Relaxed crystal structures

RbAuBi (Imma), relaxed in r2SCAN+rVV10:
{"group": "Imma", "cell": {"a": 6.381, "b": 6.857, "c": 9.455}, "sites": [["Rb", "4e", 0, 0.25, 0.3817], ["Au", "4a", 0, 0, 0], ["Bi", "4e", 0, 0.25, 0.7784]]}

K2AuBi (P-3m1), relaxed in r2SCAN+rVV10:
{"group": "P-3m1", "cell": {"a": 5.762, "c": 5.448}, "sites": [["K", "2d", "1/3", "2/3", 0.2769], ["Au", "1b", 0, 0, 0.5], ["Bi", "1a", 0, 0, 0]]}
